Relaxed structures: amorphous Si69Al31 oxynitride with 50% N

A learned potential made each cell by melting and quenching, and DFT then relaxed it at 0 K.

A cell of the glass, with its volume free (Al13N31O31Si29), relaxed in r2SCAN+rVV10:
104
Lattice="10.6389 0 0 0 10.6389 0 0 0 10.6389" pbc="T T T"
O 3.287 3.344 0.036
O 7.952 1.522 0.097
Si 3.724 1.735 0.158
Al 2.184 6.599 0.322
O 5.203 8.062 0.284
O 9.602 6.362 0.411
N 5.613 4.624 0.501
O 4.121 10.445 0.507
O 1.262 10.194 0.828
O 8.289 4.381 0.939
O 1.198 5.068 0.905
Si 6.643 8.487 0.888
Si 9.068 7.932 1.009
N 9.146 10.055 1.101
Al 8.424 2.65 1.299
Al 10.075 4.831 1.509
N 6.486 9.955 1.628
O 3.826 1.696 1.859
O 10.087 3.055 1.926
Si 0.062 9.899 1.869
O 7.699 7.529 2.014
N 10.459 8.183 1.984
Al 5.082 4.926 2.165
Al 4.779 10.467 2.242
N 2.406 6.93 2.261
Si 7.931 10.523 2.293
Si 1.907 5.187 2.427
N 8.064 1.623 2.756
N 3.283 4.349 2.789
N 5.3 6.489 3.107
Si 0.801 7.321 3.073
O 4.003 9.084 3.074
Si 4.051 2.748 3.153
N 0.335 5.576 3.196
N 0.003 0.151 3.306
Si 3.857 7.503 3.339
Al 9.994 1.928 3.354
O 5.399 0.943 3.51
N 5.444 3.713 3.548
Al 7.214 6.608 3.573
Si 6.942 1.151 4.022
N 8.135 4.992 3.995
N 7.77 10.214 3.995
O 3.077 2.215 4.328
N 0.811 8.27 4.437
Al 4.416 5.237 4.527
Al 9.896 4.692 4.557
N 10.486 2.896 4.812
Al 6.845 3.891 4.767
N 3.365 6.791 4.84
Si 0.341 9.907 4.752
N 7.502 7.598 5.133
N 6.91 2.118 5.385
Si 7.887 9.285 5.407
N 1.409 0.254 5.657
Si 3.298 2.466 5.923
N 5.846 5.301 5.896
Si 0.575 1.879 6.031
O 3.823 4.038 5.961
O 10.312 5.902 6.023
N 9.652 9.369 5.991
Al 0.164 7.713 6.075
Al 3.115 10.407 6.254
Si 6.992 6.518 6.359
Si 3.206 7.411 6.428
N 6.643 10.088 6.4
Si 6.058 1.109 6.487
N 4.29 1.194 6.462
N 4.091 8.886 6.614
O 1.886 2.611 6.696
O 8.022 5.325 6.975
O 10.107 1.441 7.099
Si 4.672 4.907 7.133
N 1.664 7.782 7.113
Si 9.494 5.699 7.45
O 3.835 6.245 7.425
Si 5.644 9.052 7.355
Al 10.008 10.423 7.613
N 6.586 7.613 7.668
O 6.517 1.66 7.911
N 9.338 7.224 8.295
N 4.876 3.992 8.532
N 0.897 9.954 8.649
O 10.316 5.015 8.706
Si 1.665 8.451 8.685
O 8.742 10.33 8.832
Si 7.721 7.433 8.943
O 5.418 9.711 8.854
Si 5.978 2.677 8.978
O 7.31 3.488 9.397
Si 10.328 6.48 9.527
O 3.114 8.638 9.454
O 7.349 5.981 9.554
N 1.024 7.362 9.839
O 2.501 1.182 9.861
Si 1.159 0.323 9.991
O 5.207 1.833 10.116
Si 4.239 4.507 10.092
Si 4.442 9.27 10.065
Si 8.983 0.436 10.213
O 10.44 1.21 10.178
O 3.504 5.908 10.171
Si 7.121 4.699 10.434
N 7.892 8.301 10.382

A cell of the glass, with its volume free (Al13N31O31Si29), relaxed in r2SCAN+rVV10:
104
Lattice="10.5456 0 0 0 10.5456 0 0 0 10.5456" pbc="T T T"
Si 4.56 4.511 0.1
O 6.043 7.836 0.111
O 3.555 3.174 0.366
Si 9.512 7.867 0.544
N 2.264 6.7 0.682
N 2.411 9.587 0.715
N 7.134 0.731 0.831
Al 0.865 5.321 0.979
O 10.053 6.427 1.043
Si 5.493 0.212 1.05
O 1.555 1.71 1.133
Si 10.324 2.094 1.333
Al 6.53 4.898 1.649
Si 2.321 8.121 1.589
Al 6.868 8.111 1.572
Si 2.629 0.39 1.728
N 4.191 1.124 1.706
N 8.598 8.717 1.812
O 10.307 3.646 1.92
N 4.612 4.737 1.897
Al 8.163 0.089 2.167
O 9.683 0.906 2.15
N 5.736 9.436 2.157
Al 4.083 2.883 2.252
O 6.913 6.505 2.407
O 7.637 3.952 2.505
O 1.603 4.974 2.678
O 3.709 7.766 2.682
Al 3.346 5.86 2.857
O 1.306 8.162 2.89
N 2.101 0.124 3.352
Si 0.436 3.943 3.495
Si 4.903 8.787 3.461
O 0.744 2.322 3.642
Al 8.941 8.836 3.698
N 3.342 2.665 3.92
O 7.871 10.286 3.905
Si 8.007 3.898 4.073
Si 7.012 6.622 4.103
Si 1.299 9.319 4.064
Si 2.03 1.569 4.278
O 5.767 7.665 4.288
O 10.322 9.5 4.432
O 7.69 2.43 4.542
N 9.623 4.29 4.506
O 4.507 9.911 4.532
N 3.587 5.542 4.643
N 8.421 7.389 4.625
N 6.943 5.088 4.858
Si 3.055 3.944 4.977
O 1.406 4.122 5.14
Al 7.817 0.909 5.272
O 1.975 9.019 5.524
O 1.866 1.413 5.876
Al 4.848 0.162 5.998
Al 10.473 3.84 6.079
O 0.204 6.869 6.1
Si 9.125 7.284 6.151
Si 3.858 5.582 6.34
O 9.191 0.791 6.355
N 6.346 0.991 6.392
O 4.048 8.041 6.427
O 3.693 3.921 6.486
Si 6.881 5.202 6.586
N 5.411 6.055 6.933
Si 2.796 9.012 6.91
N 8.306 6.1 7.154
N 9.075 8.671 7.156
O 2.52 6.063 7.292
N 3.664 10.383 7.367
Al 1.297 1.564 7.535
N 6.745 3.816 7.488
Si 1.099 6.905 7.455
Si 5.207 7.593 7.468
Si 9.471 10.306 7.531
Si 6.306 2.141 7.621
N 0.129 3.016 7.667
O 0.474 0.028 8.084
N 6.379 8.594 8.116
N 1.841 8.281 8.226
O 4.803 2.064 8.314
O 0.162 6.174 8.562
Si 8.044 8.648 8.551
Si 3.964 0.769 8.777
Si 9.052 6.051 8.761
O 4.267 7.778 8.913
N 7.318 2.112 9.006
N 8.482 10.248 8.981
N 2.378 1.395 9.15
Si 7.265 3.803 9.187
Si 10.163 3.364 9.279
N 8.839 4.49 9.377
O 3.811 5.277 9.489
Al 2.908 6.746 9.484
Si 5.415 8.793 9.566
Al 1.267 9.618 9.561
N 8.528 7.415 9.667
N 4.899 10.347 9.945
Si 8.135 1.063 9.989
N 1.036 3.909 10.168
N 9.651 1.99 10.296
Si 2.128 2.637 10.297
N 6.239 4.409 10.424
O 0.025 8.898 10.482

A cell of the glass, with its volume free (Al13N31O31Si29), relaxed in r2SCAN+rVV10:
104
Lattice="10.4704 0 0 0 10.4704 0 0 0 10.4704" pbc="T T T"
Si 8.4 7.236 0.139
O 7.063 8.192 0.224
O 2.736 4.026 0.279
N 5.369 5.002 0.278
O 1.819 8.749 0.335
Si 4.954 1.057 0.543
O 3.82 10.346 0.533
N 6.195 10.353 0.622
Al 10.434 0.256 0.717
O 8.935 3.95 0.757
O 1.618 0.916 0.851
Al 3.013 7.55 0.939
Si 8.241 2.502 0.957
O 0.678 5.28 1.217
O 4.799 7.631 1.469
Si 2.091 4.568 1.674
Si 9.634 5.082 1.676
N 8.895 6.704 1.741
Al 6.012 8.85 1.698
O 9.299 1.417 1.753
N 4.383 1.975 1.856
O 6.964 2.599 1.922
Al 4.965 5.802 1.879
N 3.065 5.91 2.079
Al 2.554 1.748 2.328
N 10.304 9.72 2.312
Si 5.558 2.852 2.754
N 2.039 3.423 2.912
N 2.538 8.323 2.871
Si 9.158 0.293 3.034
O 7.521 0.123 3.15
O 9.653 4.267 3.075
O 6.751 7.858 3.079
N 5.441 4.498 3.166
Si 8.269 7.182 3.295
Si 1.243 9.296 3.278
Si 2.958 6.828 3.522
N 1.954 0.451 3.846
N 5.123 9.607 3.998
O 7.921 5.806 4.078
Si 6.272 0.386 4.216
N 4.571 6.731 4.228
N 5.625 1.966 4.272
O 8.882 8.271 4.267
Si 8.894 4.548 4.456
Si 5.648 8.033 4.486
N 9.665 0.639 4.66
Al 2.02 4.063 4.665
Si 5.105 5.106 4.712
O 2.057 6.049 4.689
O 0.867 8.664 4.767
Al 3.435 10.092 4.82
Si 0.868 1.128 5.128
O 8.232 3.232 5.07
O 10.052 5.229 5.357
Al 9.83 9.22 5.367
N 0.983 2.744 5.546
N 3.923 3.979 5.524
O 7.137 0.32 5.663
Al 8.407 1.657 5.736
Si 4.692 2.252 5.742
O 6.195 5.306 5.916
N 6.413 7.999 5.992
N 3.837 0.861 6.122
O 3.019 8.914 6.13
Al 2.046 7.349 6.264
O 0.728 0.241 6.568
Al 7.184 9.426 6.835
Si 9.857 5.658 6.918
Si 6.732 6.53 6.885
O 9.023 9.096 6.927
O 5.714 2.418 6.99
O 1.856 4.563 6.998
Si 3.463 4.867 7.087
N 3.547 6.552 7.072
Si 0.784 3.341 7.167
N 8.411 6.523 7.249
N 0.408 7.074 7.19
O 8.713 1.654 7.466
Al 3.663 10.02 7.487
N 9.881 4.17 7.74
Si 9.477 7.763 7.866
Si 0.924 0.602 8.203
O 1.107 2.217 8.258
N 4.115 4.103 8.445
N 5.941 6.535 8.404
Si 5.463 3.02 8.483
Si 4.345 7.233 8.483
N 7.313 10.043 8.531
Al 8.514 3.264 8.554
N 4.827 8.951 8.602
N 6.859 3.932 8.672
N 2.36 10.407 8.699
Si 8.568 0.671 8.873
N 10.145 0.137 9.311
Si 6.499 5.336 9.513
O 9.384 7.92 9.5
O 5.105 1.842 9.576
Si 6.203 9.426 9.615
N 3.394 6.613 9.78
N 8.241 1.951 9.882
Si 3.822 4.957 9.945
O 7.968 5.844 9.986
Si 2.408 10.157 10.342

A cell of the glass, with its volume free (Al13N31O31Si29), relaxed in r2SCAN+rVV10:
104
Lattice="10.6327 0 0 0 10.6327 0 0 0 10.6327" pbc="T T T"
O 8.782 0.876 0.102
Si 7.377 1.817 0.084
Al 0.821 9.021 0.223
Al 6.498 7.669 0.322
Si 9.942 2.496 0.368
N 4.553 10.378 0.353
N 6.703 5.72 0.65
Si 3.684 3.498 0.804
O 0.134 3.854 0.819
Si 2.964 10.053 0.968
O 2.533 8.338 1.156
O 5.279 3.579 1.258
N 6.621 1.224 1.499
Si 5.819 10.378 1.504
N 6.679 8.896 1.562
Al 9.248 0.13 1.728
N 0.061 9.69 1.665
O 1.355 6.12 1.899
O 9.982 1.828 1.988
Si 1.03 4.48 1.983
Si 6.253 4.72 2.031
N 2.567 3.644 2.146
N 2.628 0.045 2.504
Si 2.242 7.379 2.487
N 7.397 3.86 2.866
Al 6.249 2.3 3.02
O 5.17 5.317 3.039
Si 1.07 10 2.986
Si 6.936 9.135 3.241
O 5.376 10.115 3.184
N 8.305 10.1 3.198
N 0.149 4.238 3.436
N 4.462 2.156 3.567
Al 0.04 2.165 3.741
Si 3.026 2.968 3.743
N 3.367 6.822 3.654
N 1.597 8.502 3.653
Al 3.894 0.459 3.804
Al 8.835 4.455 3.829
N 0.13 0.257 4.115
O 6.853 1.487 4.422
Si 4.294 5.568 4.372
N 1.754 2.098 4.52
N 6.91 8.058 4.499
Si 9.347 10.05 4.486
O 8.811 6.057 4.587
Al 1.275 5.065 4.669
N 3.078 4.313 4.949
Si 2.579 7.792 4.854
N 9.126 2.917 5.071
Si 8.359 7.445 5.3
N 9.521 8.689 5.491
Si 7.87 1.762 5.562
N 1.594 6.668 5.598
O 3.298 0.282 5.679
N 5.193 5.991 5.712
Al 5.59 7.767 5.734
O 3.851 8.504 5.706
O 8.75 0.401 5.796
Si 1.826 1.152 5.982
O 0.333 4.637 6.187
Si 9.643 3.698 6.497
Si 3.057 3.688 6.872
O 8.463 4.684 6.919
Al 9.776 9.94 6.91
O 7.029 2.023 6.956
Si 1.14 5.939 6.979
N 7.674 7.202 6.975
O 5.953 9.165 6.96
Al 4.215 9.924 6.998
N 0.66 0.372 7.126
N 2.069 2.358 7.243
N 4.693 3.455 7.314
Al 5.328 5.183 7.3
O 9.984 2.722 7.699
N 2.386 5.04 7.735
O 0.054 6.756 7.815
Si 5.696 2.183 7.864
Si 7.946 5.815 7.941
Si 7.296 8.659 7.898
O 4.546 0.852 8.103
O 8.522 9.668 8.058
Si 0.65 1.807 8.159
O 4.67 6.498 8.328
O 3.752 9.099 8.436
N 6.609 4.982 8.756
Si 3.923 7.721 9.147
Si 2.376 5.462 9.401
N 8.852 5.835 9.397
Si 10.383 6.504 9.413
O 2.454 7.113 9.39
O 6.886 8.168 9.354
N 6.131 1.84 9.528
O 0.358 1.925 9.781
O 0.824 5.368 9.827
Si 4.611 1.068 9.866
Al 5.205 5.637 9.963
O 10.428 7.91 10.115
Si 7.75 4.792 10.156
N 3.593 4.792 10.336
O 1.986 10.217 10.326
O 3.55 2.13 10.508
O 4.769 7.387 10.539
N 8.332 3.254 10.603

A cell of the glass, with its volume free (Al13N31O31Si29), relaxed in r2SCAN+rVV10:
104
Lattice="10.637 0 0 0 10.637 0 0 0 10.637" pbc="T T T"
Si 0.416 3.645 0.125
Si 10.363 10.337 0.052
N 3.58 5.552 0.208
Si 4.662 4.214 0.29
O 6.122 1.389 0.366
O 1.092 2.22 0.393
Al 4.557 9.345 0.511
Al 7.977 4.516 0.59
Al 7.288 7.627 0.637
O 10.117 8.813 0.637
N 3.887 0.552 0.742
O 8.155 6.187 0.677
O 9.355 0.702 0.789
O 5.524 7.392 0.778
O 1.256 10.276 0.845
Al 1.345 8.37 1.051
Al 2.167 1.12 1.164
O 0.951 4.803 1.192
Si 4.049 6.843 1.23
N 3.235 8.353 1.412
Si 5.457 0.855 1.837
O 5.131 3.948 1.821
O 7.81 8.634 2.068
N 5.519 9.764 2.162
N 7.796 3.78 2.253
Al 9.594 8.783 2.321
Al 9.131 1.161 2.475
O 0.414 7.647 2.513
O 3.808 6.273 2.737
N 7.195 0.98 2.912
N 10.238 2.726 2.863
Si 6.318 4.267 2.922
O 2.159 1.83 3.05
Si 7.037 9.818 3.012
Al 4.019 8.964 3.061
N 4.792 1.435 3.342
Si 9.097 3.886 3.364
N 9.544 10.256 3.424
N 6.26 5.863 3.485
N 9.368 5.521 3.615
O 2.913 10.113 3.68
Si 1.014 2.843 3.803
Si 10.513 6.736 3.78
Si 3.328 0.99 4.002
Si 4.724 6.367 4.076
O 9.168 7.819 4.113
Si 6.222 1.754 4.246
O 1.624 4.324 4.153
Al 7.844 6.475 4.157
O 6.217 3.37 4.273
O 4.883 8.029 4.345
N 7.211 9.441 4.662
Si 8.945 9.453 4.807
O 8.842 3.338 4.968
N 0.896 6.798 5.074
Si 2.042 5.525 5.279
N 3.759 5.788 5.3
N 0.718 2.169 5.389
N 3.42 1.357 5.661
O 7.055 6.879 5.73
Al 6.009 8.618 5.783
N 6.213 1.353 5.954
Si 9.854 2.657 6.026
N 9.631 9.259 6.295
Si 1.936 1.566 6.484
Al 10.63 7.653 6.535
Si 4.735 0.703 6.657
O 8.947 1.399 6.652
N 4.745 9.65 6.727
O 1.422 0.12 6.95
N 1.947 5.249 6.956
Al 3.743 5.8 7.164
O 9.299 6.661 7.184
Si 7.734 6.89 7.235
Si 7.32 1.515 7.268
N 10.212 3.538 7.483
O 6.95 8.324 7.561
O 1.137 8.18 7.682
Al 9.324 10.415 7.652
N 2.237 2.667 7.754
Si 1.234 4.081 7.871
N 4.715 4.329 7.866
O 4.127 7.329 7.934
N 7.443 3.1 8.08
N 7.575 0.16 8.243
O 7.088 5.743 8.175
Si 4.151 8.931 8.188
Si 1.314 9.678 8.18
N 4.677 1.43 8.265
Si 3.81 2.951 8.38
Si 6.283 4.378 8.475
Si 9.018 3.477 8.652
Si 6.846 9.413 8.892
O 2.798 9.627 8.867
N 10.587 10.352 9.015
N 5.236 9.471 9.44
N 1.229 4.49 9.485
O 7.74 8.683 9.983
Si 4.73 1.334 10.054
N 3.984 2.919 10.109
O 6.248 4.403 10.196
N 9.342 3.66 10.257
O 1.443 7.121 10.494
Si 1.835 5.597 10.612

A cell of the glass, with its volume free (Al13N31O31Si29), relaxed in r2SCAN+rVV10:
104
Lattice="10.4225 0 0 0 10.4225 0 0 0 10.4225" pbc="T T T"
Si 7.815 8.444 0.03
Si 4.679 5.251 0.107
O 4.508 0.64 0.21
Si 6.345 3.04 0.221
N 0.733 4.532 0.197
N 2.244 2.098 0.423
Si 1.548 6.038 0.425
N 3.069 5.132 0.559
Si 0.841 1.024 0.691
N 7.756 3.964 0.739
Si 2.176 3.702 0.816
Si 8.921 2.772 1.238
O 4.184 7.823 1.237
Si 7.643 5.596 1.283
N 8.586 9.023 1.421
N 5.538 2.731 1.748
N 1.04 6.948 1.724
N 5.574 5.512 1.757
Al 4.876 1.033 1.93
O 8.267 1.436 1.884
Al 9.766 7.686 2.067
O 9.783 3.566 2.32
N 0.526 1.021 2.353
Si 8.021 10.338 2.372
O 2.136 3.552 2.478
N 8.62 6.249 2.514
Si 4.565 6.849 2.497
O 6.371 0.005 2.567
Si 5.693 4.026 2.839
O 0.498 8.714 3.13
Al 0.552 2.754 3.207
N 3.127 6.22 3.272
Si 1.679 7.366 3.344
N 3.979 0.474 3.408
O 5.465 7.749 3.484
Si 0.183 10.283 3.526
Si 2.845 4.576 3.638
N 7.093 4.37 3.768
N 8.895 10.059 3.893
N 4.34 3.835 4.013
Si 8.123 5.727 4.084
Al 5.656 0.247 4.23
O 2.701 8.492 4.326
O 1.424 4.356 4.47
O 0.648 6.709 4.504
Si 2.91 10.22 4.491
O 10.163 2.355 4.725
N 1.28 0.256 4.794
N 7.683 7.251 4.847
N 6.272 1.815 5.001
Si 6.088 7.848 5.011
Si 8.277 8.907 5.047
Al 7.609 3.317 5.266
Si 0.388 5.334 5.347
N 6.647 9.515 5.33
Si 5.09 3.047 5.355
N 9.083 4.906 5.416
Si 0.768 1.605 5.714
O 4.933 7.3 5.96
N 3.771 10.099 5.984
O 2.002 2.524 6.134
O 6.016 4.201 6.115
Al 3.489 8.249 6.062
N 9.175 8.874 6.481
Al 7.023 0.801 6.562
N 4.361 2.505 6.788
O 0.963 5.326 6.824
O 7.862 2.464 6.858
O 10.396 1.159 7.028
Si 4.18 0.803 7.177
O 2.524 7.608 7.295
Al 8.695 4.958 7.359
Si 9.843 10.12 7.465
Si 2.752 2.886 7.571
O 5.679 0.362 7.742
O 3.403 4.575 7.729
Al 5.297 4.113 7.804
Al 2.207 5.99 7.825
O 7.037 7.602 7.83
Si 8.665 7.857 7.783
O 8.344 0.354 7.923
O 9.357 6.442 7.895
O 6.998 5.066 8.116
O 0.667 9.386 8.082
N 3.111 1.288 8.384
O 1.412 3.238 8.449
O 9.307 3.715 8.49
Al 8.418 2.064 8.595
Si 6.68 6.452 8.94
Al 1.914 8.702 9.05
O 8.889 8.657 9.211
O 3.689 8.968 9.266
Si 0.201 3.452 9.447
O 1.664 6.859 9.424
Al 5.992 0.335 9.528
N 5.058 6.585 9.498
N 7.006 1.799 9.738
N 5.239 3.911 9.687
Si 2.951 0.791 9.985
Si 4.792 8.186 10.151
N 6.26 9.071 10.156
N 9.938 2.069 10.301
N 7.628 6.692 10.392
N 1.673 10.128 10.397
